Relaxed structures from a DFT study of these cases:
- the reaction N-H* + MoO2Cl2 → N-MoO2Cl* + HCl at a full inhibitor layer of hexafluoroacetylacetone (enol) (bound by Hhfac + NH2* → C5HO2F6* + NH3; 1.7 per nm²), less one molecule per cell, on amorphous Si3N4 with 4.3 NH2 and 4.3 NH per nm²
- MoO2Cl2 adsorbed on a full inhibitor layer of hexafluoroacetylacetone (enol) (bound by Hhfac + NH2* → C5HO2F6* + NH3; 1.7 per nm²), less one molecule per cell, on amorphous Si3N4 with 4.3 NH2 and 4.3 NH per nm²
- the reaction [C5HF6O2]* + MoO2Cl2 → Cl* + [C5HF6O2]MoO2Cl at a full inhibitor layer of hexafluoroacetylacetone (enol) (bound by Hhfac + NH2* → C5HO2F6* + NH3; 1.7 per nm²), less one molecule per cell, on amorphous Si3N4 with 4.3 NH2 and 4.3 NH per nm²
- the reaction N-H* + MoO2Cl2 → N-MoO2Cl* + HCl at a full inhibitor layer of hexafluoroacetylacetone (enol) (bound by Hhfac + NH2* → C5HO2F6* + NH3; 1.7 per nm²) on amorphous Si3N4 with 4.3 NH2 and 4.3 NH per nm²
- MoO2Cl2 adsorbed on a full inhibitor layer of hexafluoroacetylacetone (enol) (bound by Hhfac + NH2* → C5HO2F6* + NH3; 1.7 per nm²) on amorphous Si3N4 with 4.3 NH2 and 4.3 NH per nm²
- the reaction [C5HF6O2]* + MoO2Cl2 → Cl* + [C5HF6O2]MoO2Cl at a full inhibitor layer of hexafluoroacetylacetone (enol) (bound by Hhfac + NH2* → C5HO2F6* + NH3; 1.7 per nm²) on amorphous Si3N4 with 4.3 NH2 and 4.3 NH per nm²

They can include metastable forms and reference structures, such as a clean host or a free molecule. Learned potentials proposed many of the starting structures, and made any amorphous part.

A slab (C5Cl2F6H27MoN45O4Si31), relaxed in r2SCAN+rVV10 with the first 39 atoms held:
121
Lattice="10.7284 0 0 0.5929 10.8538 0 0 0 25" pbc="T T F"
H 2.188 4.547 6
H 5.754 2.33 6.18
H 10.494 4.261 6.169
H 3.997 7.335 6.398
H 6.981 8.052 6.418
H 3.483 2.948 6.589
H 6.258 10.457 6.727
H 5.228 4.859 6.786
Si 1.007 4.577 6.898
H 1.956 8.568 7.009
H 10.335 1.802 7.179
N 3.734 6.919 7.282
Si 5.192 1.868 7.478
N 3.711 2.662 7.536
N 8.811 6.255 7.483
H 2.967 10.382 7.474
N 5.474 0.144 7.553
H 8.732 0.884 7.606
H 11.187 8.916 7.608
N 0.959 6.191 7.706
Si 7.428 7.49 7.714
N 8.138 0.096 7.828
Si 4.791 5.75 7.882
Si 2.231 7.385 7.867
N 10.335 8.554 8.019
N 1.193 3.546 8.275
Si 10.277 6.88 8.401
N 3.258 10.443 8.433
Si 10.619 2.415 8.501
N 6.178 6.616 8.522
Si 6.697 0.455 8.707
N 6.376 2.136 8.839
Si 2.889 3.427 8.774
Si 9.291 9.658 8.783
Si 8.696 4.95 8.914
N 7.897 8.588 8.904
N 9.094 3.269 8.985
N 3.942 4.813 9.137
N 2.371 7.853 9.543
Si 2.266 0.796 9.615
N 0.544 1.14 9.563
Si 3.485 9.26 9.629
Si 7.498 3.028 9.838
N 9.798 5.962 9.79
N 7.274 4.74 9.893
N 3.08 2.265 10
N 4.979 8.625 9.998
Si 6.637 8.918 10.039
Si 6.422 6.199 10.217
N 7.102 10.531 10.342
N 9.647 10.53 10.311
Si 3.91 5.101 10.82
N 3.432 10.56 10.803
Si 10.531 0.262 10.895
Si 1.958 7.069 11.1
N 7.028 7.592 11.103
N 5.009 6.282 11.247
N 2.283 5.344 11.26
N 7.792 2.455 11.457
Si 10.03 5.747 11.456
Si 8.428 10.343 11.504
Si 3.652 2.45 11.625
N 4.629 3.8 11.609
Si 4.701 7.944 11.615
N 0.966 9.673 11.6
N 10.52 4.118 11.84
N 11.106 7.053 11.761
N 3.033 7.992 12.138
N 4.739 1.27 12.232
N 10.491 1.353 12.274
Si 9.436 2.773 12.277
Si 4.381 10.704 12.258
Si 1.462 4.272 12.405
Si 10.633 8.577 12.422
N 8.96 8.867 12.358
Si 6.447 1.767 12.546
H 5.058 4.078 12.481
N 8.717 6.034 12.521
Si 7.912 7.523 12.548
N 2.213 2.697 12.578
N 5.258 9.277 12.59
Si 2.139 9.358 12.838
N 7.392 0.39 12.896
Si 1.29 1.378 13.2
H 8.582 5.36 13.265
N 2.936 10.827 13.298
H 5.776 9.136 13.452
H 7.851 10.662 13.711
N 6.211 2.773 13.913
N 8.999 3.15 13.923
N 0.853 8.822 13.868
N 1.612 4.979 13.955
N 7.047 7.686 14.048
H 1.333 5.937 14.101
H 5.284 2.991 14.238
H 6.914 3.449 14.179
H 6.342 6.983 14.242
H 8.747 2.299 14.422
H 9.788 3.551 14.421
H 0.925 8.218 14.672
H 1.514 4.421 14.79
H 7.672 7.701 14.847
Cl 0.832 1.765 15.184
F 4.593 0.27 15.369
F 4.115 2.297 15.991
H 7.377 10.268 16.072
C 4.779 1.194 16.319
F 9.459 9.097 16.316
C 7.149 0.374 16.406
C 6.279 1.456 16.532
Cl 7.245 5.362 16.584
O 9.942 3.995 16.817
C 8.43 0.501 16.905
O 6.579 2.591 16.985
F 11.144 10.275 16.998
C 9.846 10.08 17.146
O 8.983 1.574 17.304
Mo 8.425 3.569 17.412
F 4.263 0.721 17.464
F 9.618 9.667 18.404
O 8.473 3.807 19.067

A slab (ClH26N45Si31), relaxed in r2SCAN+rVV10 with the first 39 atoms held:
103
Lattice="10.7284 0 0 0.5929 10.8538 0 0 0 25" pbc="T T F"
H 2.188 4.547 6
H 5.754 2.33 6.18
H 10.494 4.261 6.169
H 3.997 7.335 6.398
H 6.981 8.052 6.418
H 3.483 2.948 6.589
H 6.258 10.457 6.727
H 5.228 4.859 6.786
Si 1.007 4.577 6.898
H 1.956 8.568 7.009
H 10.335 1.802 7.179
N 3.734 6.919 7.282
Si 5.192 1.868 7.478
N 3.711 2.662 7.536
N 8.811 6.255 7.483
H 2.967 10.382 7.474
N 5.474 0.144 7.553
H 8.732 0.884 7.606
H 11.187 8.916 7.608
N 0.959 6.191 7.706
Si 7.428 7.49 7.714
N 8.138 0.096 7.828
Si 4.791 5.75 7.882
Si 2.231 7.385 7.867
N 10.335 8.554 8.019
N 1.193 3.546 8.275
Si 10.277 6.88 8.401
N 3.258 10.443 8.433
Si 10.619 2.415 8.501
N 6.178 6.616 8.522
Si 6.697 0.455 8.707
N 6.376 2.136 8.839
Si 2.889 3.427 8.774
Si 9.291 9.658 8.783
Si 8.696 4.95 8.914
N 7.897 8.588 8.904
N 9.094 3.269 8.985
N 3.942 4.813 9.137
N 2.371 7.853 9.543
Si 2.262 0.795 9.616
N 0.538 1.137 9.566
Si 3.484 9.26 9.63
Si 7.499 3.028 9.839
N 9.8 5.962 9.786
N 7.275 4.74 9.894
N 3.075 2.263 10.001
N 4.979 8.626 9.997
Si 6.637 8.918 10.038
Si 6.421 6.198 10.215
N 7.102 10.532 10.344
N 9.646 10.519 10.318
Si 3.915 5.096 10.823
N 3.427 10.56 10.807
Si 10.527 0.26 10.9
Si 1.962 7.067 11.098
N 7.027 7.591 11.101
N 5.01 6.282 11.245
N 2.286 5.343 11.255
Si 10.039 5.742 11.447
N 7.796 2.457 11.458
Si 8.424 10.336 11.512
Si 3.654 2.448 11.626
N 4.624 3.795 11.607
Si 4.705 7.942 11.613
N 0.966 9.674 11.611
N 10.531 4.111 11.817
N 11.109 7.052 11.757
N 3.036 7.99 12.138
N 4.742 1.268 12.244
N 10.49 1.351 12.283
Si 9.443 2.775 12.277
Si 4.383 10.704 12.261
Si 1.465 4.266 12.392
Si 10.634 8.571 12.426
N 8.957 8.859 12.374
Si 6.456 1.776 12.55
H 5.081 4.019 12.486
N 8.734 6.027 12.515
Si 7.915 7.507 12.544
N 2.212 2.692 12.583
N 5.258 9.275 12.59
Si 2.142 9.353 12.841
N 7.39 0.389 12.9
Si 1.289 1.374 13.205
H 8.538 5.31 13.203
N 2.939 10.823 13.31
H 5.776 9.125 13.449
H 7.888 10.684 13.735
N 6.198 2.88 13.828
N 9.026 3.217 13.907
N 1.594 4.973 13.945
N 0.858 8.803 13.872
N 7.019 7.624 14.029
H 1.345 5.936 14.101
H 6.972 3.398 14.218
H 6.339 6.895 14.209
H 9.817 3.658 14.363
H 8.754 2.432 14.488
H 5.425 2.733 14.458
H 0.938 8.182 14.662
H 1.587 4.413 14.782
H 7.601 7.723 14.852
Cl 0.824 1.761 15.202
